Relaxed structures from a DFT study of the aqueous equilibrium [Ta(C2H3O2)(OH)4(H2O)] ⇌ [Ta(C2H3O2)(OH)5]⁻ + H⁺; ligand, in any protonation state: acetate

They can include metastable forms and fragments. Learned potentials proposed many of the starting structures.

A dissolved species (2 C, 9 H, 7 O and 1 Ta atoms, singlet), relaxed in B3LYP-D4 in a continuum of water:
19
pbc="F F F"
Ta 0.547 0.676 1.204
O -0.228 0.357 -0.724
C -0.813 -0.564 -1.416
C -1.239 -0.168 -2.803
O -1.009 -1.714 -0.975
H -1.885 0.722 -2.749
H -1.768 -0.987 -3.304
H -0.346 0.111 -3.385
O 1.187 0.429 3
O 2.209 0.161 0.325
O 0.146 -1.555 1.346
O -1.339 0.839 1.648
O 0.841 2.575 1.089
H 1.185 -0.384 3.527
H 2.301 -0.188 -0.572
H -0.322 -1.811 0.489
H 0.947 -2.101 1.398
H -2.108 0.654 1.091
H 1.693 2.948 0.812

A dissolved species (2 C, 7 H, 6 O and 1 Ta atoms, singlet), relaxed in B3LYP-D4 in a continuum of water:
16
pbc="F F F"
Ta -0.962 -0.952 -0.164
O -0.282 1.231 -0.402
C 0.885 0.936 -0.003
C 1.965 1.95 0.159
O 1.081 -0.296 0.293
H 2.949 1.497 -0.02
H 1.795 2.804 -0.509
H 1.935 2.31 1.201
O -1.162 -0.551 1.721
O -0.121 -1.299 -1.872
O -2.663 -0.347 -0.772
O -1.266 -2.84 0.107
H -2.884 0.569 -1.004
H 0.816 -1.38 -2.099
H -1.603 -3.164 0.957
H -0.484 -0.47 2.407

A dissolved species (2 C, 9 H, 7 O and 1 Ta atoms, singlet), relaxed in B3LYP-D4 in a continuum of water:
19
pbc="F F F"
Ta 1.311 -0.877 0.212
O 0.266 0.541 -0.89
C -0.519 1.566 -0.753
C -1.155 2.074 -2.016
O -0.737 2.094 0.353
H -1.728 2.99 -1.829
H -0.376 2.257 -2.772
H -1.821 1.292 -2.415
O 1.682 -2.03 1.745
O 1.131 -2.224 -1.186
O 0.815 0.613 1.775
O -0.995 -1.46 0.646
O 2.95 -0.324 -0.134
H 0.469 0.269 2.614
H -1.159 -2.204 1.247
H 0.154 1.287 1.41
H -1.56 -0.737 0.967
H 0.963 -2.391 2.284
H 0.31 -2.736 -1.259

A dissolved species (2 C, 11 H, 8 O and 1 Ta atoms, singlet), relaxed in B3LYP-D4 in a continuum of water:
22
pbc="F F F"
Ta -0.531 1.185 0.226
O 0.171 -0.858 -0.388
C 0.766 -1.863 0.145
C 1.31 -2.894 -0.812
O 0.894 -2.008 1.385
H 0.49 -3.275 -1.44
H 1.786 -3.724 -0.276
H 2.04 -2.414 -1.483
O 0.296 1.072 -1.929
O -0.791 -0.194 1.967
O -2.167 0.416 -0.507
O 1.334 1.348 0.758
O -0.676 2.937 -0.667
O -1.343 2.167 1.73
H 0.279 0.152 -2.246
H -1.617 3.089 1.631
H -0.997 3.722 -0.204
H 2.029 0.676 0.738
H -2.245 -0.495 -0.825
H -0.757 0.271 2.818
H -0.181 1.619 -2.575
H -0.09 -0.927 1.955

A dissolved species (2 C, 7 H, 6 O and 1 Ta atoms, singlet), relaxed in B3LYP-D4 in a continuum of water:
16
pbc="F F F"
Ta 0.16 1.176 0.734
O 0.72 -0.303 -0.995
C 0.317 -1.277 -0.294
C 0.361 -2.69 -0.768
O -0.168 -0.986 0.861
H 1.038 -2.795 -1.624
H 0.657 -3.357 0.053
H -0.659 -2.974 -1.079
O 0.483 2.724 -0.385
O -1.75 0.904 -0.486
O -0.862 1.669 2.077
O 1.92 1.001 1.498
H -0.101 3.497 -0.418
H -2.515 1.418 -0.177
H -1.694 1.042 -1.447
H 2.094 0.953 2.45

A dissolved species with 12 outer waters (2 C, 33 H, 19 O and 1 Ta atoms, singlet), relaxed in B3LYP-D4 in a continuum of water:
55
pbc="F F F"
Ta -1.018 -0.547 -1.13
O -1.51 1.555 -1.242
C -1.35 2.63 -0.574
C -2.047 3.868 -1.065
O -0.609 2.685 0.446
H -1.354 4.399 -1.739
H -2.953 3.614 -1.631
H -2.284 4.535 -0.227
O -0.383 -2.259 -0.673
O -1.84 -0.957 -2.799
O -0.032 0.16 0.816
O 0.688 0.11 -1.899
O -2.612 -0.565 -0.046
H 0.21 -2.751 -0.023
H -1.371 -1.232 -3.64
H -0.181 1.153 0.817
H 0.957 0.052 0.886
H 1.156 0.914 -1.58
H -3.11 0.178 0.383
O 2.605 -1.667 -2.435
H 3.267 -1.209 -2.976
H 1.895 -0.985 -2.251
O -1.285 3.997 2.741
H -0.985 3.63 1.875
H -0.471 4.199 3.226
O 2.097 2.209 -0.686
H 1.315 2.586 -0.245
H 2.431 1.545 -0.044
O -0.602 -1.786 -5.008
H 0.084 -2.42 -4.672
H -0.101 -1.077 -5.44
O 2.633 0.09 1.079
H 2.923 0.208 1.995
H 3.034 -0.761 0.767
O 1.178 -3.545 0.969
H 0.948 -3.297 1.897
H 2.058 -3.151 0.777
O 1.2 -3.5 -3.908
H 1.794 -3.94 -4.535
H 1.777 -2.887 -3.389
O 0.318 -2.943 3.51
H 1.02 -2.921 4.178
H -0.077 -2.04 3.527
O -3.955 1.455 1.142
H -4.878 1.22 1.317
H -3.537 1.555 2.039
O -2.681 1.732 3.522
H -2.034 0.993 3.539
H -2.144 2.539 3.337
O -0.732 -0.351 3.429
H -0.508 -0.195 2.479
H -0.035 0.113 3.919
O 3.464 -2.266 0.059
H 4.384 -2.569 0.078
H 3.241 -2.1 -0.896

A dissolved species with 12 outer waters (2 C, 33 H, 19 O and 1 Ta atoms, singlet), relaxed in B3LYP-D4 in a continuum of water:
55
pbc="F F F"
Ta 0.433 -0.256 -0.077
O 1.206 1.651 -0.473
C 2.14 2.449 -0.063
C 2.356 3.677 -0.906
O 2.804 2.236 0.969
H 2.469 3.389 -1.961
H 1.461 4.316 -0.833
H 3.235 4.239 -0.568
O 0.088 -1.935 0.811
O -0.457 -0.62 -1.745
O 1.395 0.222 1.905
O 2.203 -0.804 -0.697
O -1.071 0.779 0.588
H 0.66 -2.235 1.559
H -0.014 -1.067 -2.516
H 2.099 0.914 1.764
H 1.742 -0.545 2.417
H 2.888 -0.246 -1.147
H -1.135 1.75 0.786
O 2.255 0.597 -4.259
H 1.776 -0.261 -4.173
H 2.661 0.573 -5.138
O 1.614 -2.21 3.06
H 0.894 -2.302 3.739
H 2.304 -2.85 3.29
O -2.198 -2.361 2.426
H -1.471 -2.262 1.775
H -2.734 -1.544 2.292
O -3.757 2.667 2.552
H -3.712 1.7 2.34
H -3.726 2.715 3.52
O 3.962 0.674 -2.128
H 3.419 0.664 -2.958
H 4.761 0.17 -2.342
O 0.892 -1.759 -3.773
H 0.43 -2.278 -4.449
H 1.462 -2.395 -3.265
O -1.442 3.369 1.244
H -0.774 3.682 1.872
H -2.258 3.216 1.784
O -3.414 0.054 1.765
H -4.025 -0.145 1.013
H -2.557 0.274 1.32
O 2.474 -3.135 -2.065
H 2.022 -3.859 -1.606
H 2.395 -2.355 -1.458
O -3.028 0.138 -2.33
H -3.211 -0.233 -3.206
H -2.105 -0.148 -2.119
O -0.588 -2.268 4.632
H -1.246 -2.314 3.889
H -0.746 -3.064 5.162
O -4.923 -0.507 -0.462
H -4.26 -0.282 -1.164
H -5.649 0.122 -0.593

A dissolved species (2 C, 8 H, 7 O and 1 Ta atoms, charge -1, singlet), relaxed in B3LYP-D4 in a continuum of water:
18
pbc="F F F"
Ta 1.232 -0.796 -0.805
O 0.447 0.253 0.904
C -0.665 0.75 1.317
C -0.627 1.417 2.67
O -1.727 0.704 0.656
H 0.051 2.284 2.622
H -1.626 1.749 2.979
H -0.214 0.719 3.414
O 2.891 -1.02 -0.203
O -1.053 -0.507 -1.569
O 1.452 -1.684 -2.56
O 1.407 1.05 -1.55
O 0.352 -2.368 0.057
H -1.467 -0.013 -0.8
H -1.138 0.076 -2.339
H 0.679 -1.757 -3.139
H 0.618 1.579 -1.733
H -0.613 -2.433 0.078

A dissolved species (2 C, 6 H, 6 O and 1 Ta atoms, charge -1, singlet), relaxed in B3LYP-D4 in a continuum of water:
15
pbc="F F F"
Ta 0.592 1.445 -0.151
O 1.009 -0.704 -0.508
C -0.125 -1.188 -0.146
C -0.34 -2.67 -0.161
O -1.013 -0.379 0.239
H 0.144 -3.119 -1.039
H 0.137 -3.092 0.739
H -1.41 -2.912 -0.141
O 2.184 2.06 -0.641
O 0.977 1.035 1.753
O -0.335 1.414 -1.902
O -0.512 3.011 0.369
H -1.232 1.061 -1.99
H 0.298 0.652 2.328
H -0.373 3.385 1.251

A dissolved species (2 C, 8 H, 7 O and 1 Ta atoms, charge -1, singlet), relaxed in B3LYP-D4 in a continuum of water:
18
pbc="F F F"
Ta 1.159 -0.772 -0.823
O 0.352 0.235 0.919
C -0.756 0.755 1.311
C -0.735 1.416 2.667
O -1.805 0.739 0.626
H -0.074 2.297 2.623
H -1.74 1.73 2.974
H -0.31 0.726 3.412
O 2.817 -0.965 -0.217
O -1.124 -0.522 -1.569
O 1.307 -1.604 -2.614
O 1.301 1.095 -1.523
O 0.323 -2.376 0.02
H -1.538 -0.008 -0.812
H -1.222 0.033 -2.357
H 2.181 -1.894 -2.911
H 0.503 1.599 -1.735
H -0.639 -2.484 0.008

A dissolved species (2 C, 8 H, 7 O and 1 Ta atoms, charge -1, singlet), relaxed in B3LYP-D4 in a continuum of water:
18
pbc="F F F"
Ta -0.506 -1.161 -0.701
O 0.36 0.623 0.206
C -0.005 1.491 1.089
C 1 2.577 1.388
O -1.107 1.459 1.676
H 0.611 3.29 2.126
H 1.926 2.118 1.769
H 1.258 3.105 0.457
O -1.245 -2.769 -1.543
O -1.24 -0.055 -2.19
O -2.017 -0.709 0.434
O 0.305 -2.249 0.769
O 1.261 -1.145 -1.604
H -1.908 0.091 1.01
H 1.185 -2.635 0.656
H 1.956 -0.496 -1.432
H -0.725 0.093 -2.996
H -1.11 -3.628 -1.115

A dissolved species (2 C, 8 H, 7 O and 1 Ta atoms, charge -1, singlet), relaxed in B3LYP-D4 in a continuum of water:
18
pbc="F F F"
Ta 0.056 -0.134 1.609
O -0.359 -0.426 -1.96
C -0.253 0.728 -1.489
C -0.333 1.939 -2.386
O -0.061 0.968 -0.24
H 0.641 2.454 -2.376
H -1.08 2.644 -1.992
H -0.587 1.657 -3.415
O 2.012 -0.219 1.158
O 0.149 -2.005 0.082
O -1.895 -0.423 1.278
O 0.17 -1.537 3
O -0.014 1.277 2.684
H 1.04 -2.382 0.007
H -2.206 -0.986 0.555
H 2.564 0.465 1.565
H -0.032 -1.558 -0.798
H 0.185 -2.463 2.718

A dissolved species (2 C, 8 H, 7 O and 1 Ta atoms, charge -1, singlet), relaxed in B3LYP-D4 in a continuum of water:
18
pbc="F F F"
Ta 1.638 -0.648 0.18
O -0.393 -0.012 -0.637
C -1.461 0.481 -0.14
C -2.627 0.674 -1.08
O -1.567 0.816 1.07
H -2.362 1.449 -1.818
H -3.533 0.981 -0.542
H -2.816 -0.256 -1.638
O 0.463 -2.12 0.866
O 0.787 0.366 2.023
O 3.169 -1.041 0.994
O 2.007 -1.446 -1.581
O 2.086 1.242 -0.316
H -0.175 0.598 1.78
H 0.875 -2.726 1.499
H 1.319 -1.383 -2.261
H 1.225 1.21 2.22
H 1.366 1.815 -0.617

A dissolved species (2 C, 8 H, 7 O and 1 Ta atoms, charge -1, singlet), relaxed in B3LYP-D4 in a continuum of water:
18
pbc="F F F"
Ta 0.766 0.625 1.008
O -0.322 -0.519 -0.478
C -0.581 -0.431 -1.74
C -1.416 -1.551 -2.312
O -0.178 0.504 -2.462
H -0.888 -2.507 -2.166
H -1.614 -1.397 -3.38
H -2.367 -1.617 -1.76
O 1.801 1.729 2.259
O 2.298 -0.601 0.822
O 1.203 1.747 -0.533
O -0.906 1.625 1.378
O 0.048 -0.777 2.262
H 1.398 2.528 2.631
H 2.408 -1.437 1.296
H 0.78 1.479 -1.387
H -1.539 1.402 2.074
H -0.892 -0.803 2.488

A dissolved species (2 C, 6 H, 6 O and 1 Ta atoms, charge -1, singlet), relaxed in B3LYP-D4 in a continuum of water:
15
pbc="F F F"
Ta -1.384 -0.34 -0.474
O 0.352 0.55 1.011
C 1.216 0.061 0.235
C 2.687 0.17 0.495
O 0.799 -0.572 -0.803
H 2.895 0.902 1.284
H 3.058 -0.819 0.81
H 3.214 0.44 -0.432
O -1.208 -1.85 0.806
O -1.115 1.501 -1.198
O -3.02 0.248 0.48
O -1.905 -1.222 -1.92
H -3.475 1.038 0.154
H -1.237 1.608 -2.153
H -0.877 -1.715 1.705

A dissolved species (2 C, 6 H, 6 O and 1 Ta atoms, charge -1, singlet), relaxed in B3LYP-D4 in a continuum of water:
15
pbc="F F F"
Ta -1.077 -0.568 -0.769
O -0.382 0.681 0.936
C 0.877 0.45 0.82
C 1.844 1.118 1.747
O 1.248 -0.324 -0.104
H 2.838 0.659 1.678
H 1.917 2.181 1.461
H 1.469 1.078 2.78
O -0.846 -2.114 0.477
O -0.497 0.985 -1.895
O -0.882 -1.799 -2.305
O -2.8 -0.21 -0.583
H -1.622 -2.398 0.981
H -1.137 1.7 -2.021
H -0.949 -1.439 -3.201

A dissolved species (2 C, 8 H, 7 O and 1 Ta atoms, charge -1, singlet), relaxed in B3LYP-D4 in a continuum of water:
18
pbc="F F F"
Ta -0.989 -0.976 -0.48
O 0.149 1.907 1.341
C 0.994 1.34 0.617
C 2.417 1.841 0.546
O 0.733 0.305 -0.109
H 3.099 1.039 0.869
H 2.562 2.727 1.176
H 2.668 2.08 -0.499
O 0.374 -1.942 -1.517
O -0.481 -2.042 1.139
O -1.9 0.322 0.665
O -2.513 -2.155 -0.837
O -1.453 0.103 -2.095
H -1.328 1.029 1.053
H 1.306 -1.697 -1.602
H -0.884 -1.831 1.992
H -2.688 -2.895 -0.237
H -2.066 0.847 -2.024

A dissolved species (2 C, 8 H, 7 O and 1 Ta atoms, charge -1, singlet), relaxed in B3LYP-D4 in a continuum of water:
18
pbc="F F F"
Ta -1.032 -0.918 -0.401
O 0.082 2.053 1.285
C 0.918 1.48 0.556
C 2.32 2.022 0.409
O 0.664 0.407 -0.113
H 2.456 2.945 0.986
H 2.529 2.212 -0.656
H 3.039 1.261 0.75
O 0.317 -2.056 -1.331
O -0.423 -1.936 1.218
O -1.949 0.418 0.687
O -2.636 -2.024 -0.619
O -1.377 -0.047 -2.138
H -1.374 1.136 1.053
H 1.066 -2.447 -0.859
H -0.778 -1.629 2.065
H -2.893 -2.639 0.083
H -0.93 -0.236 -2.975

A dissolved species (2 C, 8 H, 7 O and 1 Ta atoms, charge -1, singlet), relaxed in B3LYP-D4 in a continuum of water:
18
pbc="F F F"
Ta 0.423 -1.038 0.266
O -1.352 0.41 -0.076
C -0.603 1.384 -0.4
C -1.163 2.734 -0.712
O 0.647 1.156 -0.412
H -1.298 3.274 0.24
H -2.146 2.642 -1.193
H -0.472 3.308 -1.343
O 2.4 -0.749 0.067
O 1.187 -2.825 0.773
O 0.409 -0.165 2.047
O 0.203 -1.304 -1.687
O -1.202 -2.143 0.691
H 0.487 -3.454 1.004
H 0.892 0.655 2.22
H 0.649 -0.739 -2.332
H 2.959 -1.511 0.27
H -2.02 -1.637 0.577

A dissolved species with 12 outer waters (2 C, 32 H, 19 O and 1 Ta atoms, charge -1, singlet), relaxed in B3LYP-D4 in a continuum of water:
54
pbc="F F F"
Ta -1.436 0.073 0.137
O -0.591 1.927 0.924
C -0.76 2.608 2.013
C 0.175 3.775 2.21
O -1.645 2.349 2.85
H 0.128 4.145 3.242
H 1.204 3.49 1.95
H -0.126 4.585 1.526
O -2.143 -1.622 -0.51
O -2.096 1.037 -1.394
O -2.876 0.487 1.374
O -0.507 -0.867 1.735
O 0.39 -0.044 -0.69
H -2.65 1.142 2.08
H 0.196 -1.481 1.473
H 1.206 0.245 -0.215
H -1.628 1.461 -2.158
H -2.196 -2.449 0.046
O -0.83 -2.686 -2.848
H -1.313 -2.342 -2.069
H -0.312 -1.912 -3.155
O 3.292 2.821 -0.735
H 3.155 1.988 -0.218
H 3.785 2.551 -1.524
O 0.646 -0.297 -3.342
H 0.638 -0.187 -2.35
H 1.578 -0.403 -3.585
O 0.613 3.388 -1.198
H 0.2 2.872 -0.472
H 1.579 3.22 -1.094
O 2.705 0.564 0.666
H 2.364 0.561 1.593
H 3.156 -0.302 0.523
O 1.409 0.546 3.1
H 0.639 0.067 2.699
H 1.759 -0.059 3.771
O -0.605 2.205 -3.344
H -0.085 2.671 -2.642
H -0.093 1.386 -3.524
O -2.379 -3.825 1.011
H -1.628 -4.427 0.901
H -2.261 -3.426 1.911
O -2.043 -2.389 3.31
H -1.449 -1.768 2.802
H -1.48 -2.779 3.995
O 1.225 -2.693 -0.669
H 0.796 -3.082 -1.452
H 0.878 -1.769 -0.668
O 3.748 -1.933 0.083
H 4.373 -1.899 -0.657
H 2.918 -2.31 -0.297
O -4.266 -1.689 -2.301
H -3.84 -1.878 -3.15
H -3.517 -1.644 -1.662

A dissolved species with 12 outer waters (2 C, 32 H, 19 O and 1 Ta atoms, charge -1, singlet), relaxed in B3LYP-D4 in a continuum of water:
54
pbc="F F F"
Ta -0.3 -0.04 0.198
O 0.276 1.712 1.31
C -0.251 2.51 2.177
C 0.55 3.745 2.499
O -1.348 2.288 2.733
H 0.049 4.361 3.254
H 1.548 3.447 2.858
H 0.698 4.328 1.577
O -0.838 -1.62 -0.853
O -0.781 1.062 -1.371
O -2.024 0.315 1.063
O 0.285 -1.264 1.661
O 1.612 0.064 -0.358
H -2.03 1.013 1.763
H 0.981 -1.948 1.55
H 1.964 0.835 -0.86
H -0.286 1.03 -2.225
H -0.696 -2.535 -0.493
O 0.765 -1.878 -3.14
H 1.604 -2.053 -2.665
H 0.116 -1.795 -2.404
O -0.489 -4.153 0.119
H 0.433 -4.037 0.437
H -1.036 -3.958 0.915
O 2.551 2.132 -1.922
H 2.153 3.01 -1.68
H 3.506 2.279 -1.99
O 1.339 4.457 -1.229
H 1.375 5.109 -1.945
H 0.377 4.234 -1.131
O -1.254 3.677 -0.897
H -1.146 2.706 -1.08
H -1.847 4.001 -1.592
O -3.904 -1.68 1.081
H -3.879 -1.918 0.128
H -3.308 -0.894 1.123
O -3.42 -2.019 -1.684
H -2.468 -1.854 -1.472
H -3.439 -2.911 -2.061
O 0.76 0.865 -3.655
H 0.857 -0.11 -3.541
H 1.517 1.264 -3.175
O 2.876 -2.09 -1.246
H 2.471 -1.239 -0.906
H 3.811 -1.894 -1.406
O 2.031 -3.354 1.007
H 2.49 -2.991 0.208
H 2.709 -3.797 1.537
O -1.818 -3.081 2.314
H -1.126 -2.393 2.206
H -2.617 -2.671 1.907
O -0.418 -0.229 4.16
H -0.122 -0.63 3.312
H -0.859 0.591 3.88

A dissolved species with 12 outer waters (2 C, 32 H, 19 O and 1 Ta atoms, charge -1, singlet), relaxed in B3LYP-D4 in a continuum of water:
54
pbc="F F F"
Ta 0.123 0.393 -0.316
O -1.832 1.553 -0.618
C -1.252 2.595 -1.046
C -1.992 3.829 -1.443
O 0.019 2.534 -1.111
H -1.714 4.642 -0.753
H -3.076 3.667 -1.41
H -1.68 4.133 -2.453
O 2.064 0.969 -0.686
O 1.236 -1.239 0.121
O 0.14 1.31 1.414
O -0.155 -0.023 -2.244
O -1.278 -0.889 0.258
H 0.721 -1.979 0.475
H 0.491 2.21 1.628
H 0.567 0.199 -2.862
H 2.701 0.303 -0.389
H -2.113 -0.52 0.626
O -1.421 -3.347 1.234
H -1.362 -2.434 0.838
H -1.185 -3.947 0.485
O 1.194 3.77 1.917
H 1.986 3.683 1.33
H 1.55 3.843 2.816
O -0.238 -2.535 3.566
H -0.571 -2.936 2.727
H 0.727 -2.54 3.48
O 3.148 3.301 0.067
H 2.785 2.415 -0.221
H 4.072 3.145 0.311
O -3.463 -0.224 1.878
H -3.729 -1.165 1.992
H -2.744 -0.091 2.541
O -1.213 0.105 3.496
H -0.696 0.55 2.783
H -0.849 -0.808 3.534
O -3.999 -2.985 2.071
H -3.086 -3.238 1.785
H -4.07 -3.291 2.987
O -0.814 -4.742 -1.062
H -0.549 -4.012 -1.681
H -0.039 -5.322 -1.016
O 2.603 -2.216 -2.038
H 2.201 -1.881 -1.194
H 3.331 -2.798 -1.775
O 2.537 0.339 -3.344
H 2.677 -0.601 -3.106
H 2.459 0.756 -2.455
O -0.028 -2.765 -2.802
H -0.253 -1.831 -2.581
H 0.944 -2.775 -2.668
O 1.706 4.606 -1.969
H 1.013 3.94 -1.779
H 2.406 4.343 -1.338

A dissolved species with 12 outer waters (2 C, 32 H, 19 O and 1 Ta atoms, charge -1, singlet), relaxed in B3LYP-D4 in a continuum of water:
54
pbc="F F F"
Ta 0.629 0.1 -0.217
O -1.319 1.242 -0.263
C -0.783 2.35 -0.608
C -1.604 3.578 -0.8
O 0.471 2.32 -0.776
H -2.227 3.743 0.092
H -2.282 3.415 -1.652
H -0.969 4.451 -0.991
O 2.512 0.737 -0.61
O 1.799 -1.544 0.1
O 0.674 0.787 1.632
O 0.256 -0.147 -2.156
O -0.694 -1.331 0.202
H 1.258 -2.313 0.336
H 1.502 1.09 2.079
H 0.926 0.122 -2.814
H 3.206 0.076 -0.477
H -1.643 -1.165 0.018
O 3.604 2.94 0.523
H 3.206 2.181 0.022
H 4.521 2.993 0.214
O 3.678 -1.207 2.071
H 3.021 -1.357 1.345
H 4.541 -1.382 1.668
O 3.048 -2.246 -2.287
H 2.634 -2.02 -1.419
H 3.947 -2.532 -2.068
O -3.46 1.668 -3.51
H -3.082 0.793 -3.241
H -3.952 1.481 -4.323
O -3.51 -1.269 -0.185
H -3.6 -0.566 0.499
H -3.584 -2.121 0.306
O 3.076 1.411 2.8
H 3.41 0.515 2.562
H 3.394 2 2.079
O -3.321 0.85 1.629
H -2.706 1.173 0.938
H -2.702 0.522 2.325
O 2.817 0.341 -3.402
H 2.972 -0.603 -3.172
H 2.818 0.758 -2.515
O -1.143 -2.696 2.445
H -0.423 -3.291 2.702
H -0.846 -2.251 1.603
O -3.471 -3.625 1.294
H -4.175 -3.692 1.957
H -2.657 -3.393 1.804
O -2.385 -0.734 -2.732
H -1.434 -0.54 -2.55
H -2.775 -0.944 -1.858
O -1.31 -0.01 3.366
H -1.28 -0.98 3.233
H -0.581 0.321 2.783
